Relaxed structures from a DFT study of the aqueous cleavage of the Sn-O bond of Sn(OH)3-OSn(OH)3 (a cluster model of SnO2) by H2PO4⁻; 3 further explicit waters

They can include metastable forms and fragments. Learned potentials proposed many of the starting structures.

The reactants' complex (14 H, 14 O, 1 P and 2 Sn atoms, charge -1, singlet), relaxed in B3LYP-D4 in a continuum of water:
31
pbc="F F F"
O 0.378 1.038 1.469
Sn -0.329 2.274 -0.085
O 0.095 1.433 -1.854
O -1.618 3.723 0.357
O -2.028 1.007 -0.103
Sn -2.144 -1.155 -0.092
O -1.155 -1.074 1.693
O -2.397 -3.165 -0.142
O -0.743 -1.128 -1.521
O 3.484 -2.599 0.639
P 2.21 -1.838 0.502
O 2.309 -0.317 0.615
O 1.553 -2.216 -0.9
O 1.191 -2.358 1.619
O 2.858 1.348 -1.452
O -4.106 -0.811 -0.213
O 1.313 3.44 0.074
H -0.277 0.317 1.724
H 1.076 1.41 -1.95
H -1.153 4.571 0.449
H 0.308 -1.889 1.65
H 3.567 1.031 -2.03
H -0.46 -0.202 -1.748
H -1.685 -1.364 2.453
H 0.662 -1.785 -1.11
H -1.538 -3.617 -0.129
H 2.761 0.668 -0.737
H -2.82 1.427 0.272
H -4.589 -1.653 -0.233
H 2.061 2.99 -0.363
H 1.217 0.496 1.147

The products' complex (14 H, 14 O, 1 P and 2 Sn atoms, charge -1, singlet), relaxed in B3LYP-D4 in a continuum of water:
31
pbc="F F F"
O 0.139 2.402 -0.718
Sn 1.046 0.786 -1.897
O 0.911 2.126 -3.37
O 2.461 0.932 -0.469
O -0.547 -0.373 -1.507
Sn -0.427 -0.059 2.031
O -0.052 1.95 1.856
O -0.858 -0.107 3.971
O -1.998 0.307 0.801
O -0.567 -4.575 1.098
P -0.214 -3.167 0.789
O 1.356 -2.941 0.839
O -0.671 -2.838 -0.693
O -0.841 -2.119 1.743
O -2.521 2.478 -0.767
O 1.504 -0.517 1.639
O 1.973 -0.604 -3.048
H -0.838 2.521 -0.903
H 1.235 1.744 -4.202
H 3.259 0.448 -0.742
H 0.751 2.199 2.34
H -1.038 -1.016 4.262
H -2.59 -0.461 0.765
H 1.566 -1.982 1.127
H -0.547 -1.881 -1.01
H -2.483 1.692 -0.168
H -2.943 2.157 -1.578
H -1.149 0.017 -0.834
H 1.886 0.075 0.941
H 2.031 -1.454 -2.583
H 0.164 2.259 0.285

An intermediate (14 H, 14 O, 1 P and 2 Sn atoms, charge -1, singlet), relaxed in B3LYP-D4 in a continuum of water:
31
pbc="F F F"
O -1.019 -1.02 -2.546
Sn 0.25 -1.888 -1.185
O 1.474 -2.36 0.392
O -0.208 -3.797 -1.554
O -1.049 -0.972 0.178
Sn -1.475 1.121 0.561
O -1.647 0.469 2.515
O -1.73 3.105 0.81
O -3.412 0.877 0.039
O 0.801 0.254 3.129
P 1.63 0.913 1.952
O 2.498 2.029 2.415
O 2.556 -0.234 1.383
O 0.619 1.32 0.848
O 1.579 1.74 -1.758
O -1.043 1.388 -1.558
O 1.812 -0.982 -2.081
H -0.646 -1.05 -3.442
H 1.024 -2.899 1.063
H -0.886 -3.857 -2.247
H -0.219 0.322 2.999
H 1.54 1.764 -0.781
H -3.646 -0.063 0.023
H -2.149 1.1 3.054
H 2.092 -1.072 1.033
H -0.9 3.516 1.098
H -0.086 1.643 -1.726
H -1.005 -1.423 1.04
H -1.14 0.508 -2.054
H 2.648 -1.232 -1.653
H 1.736 0.781 -1.946
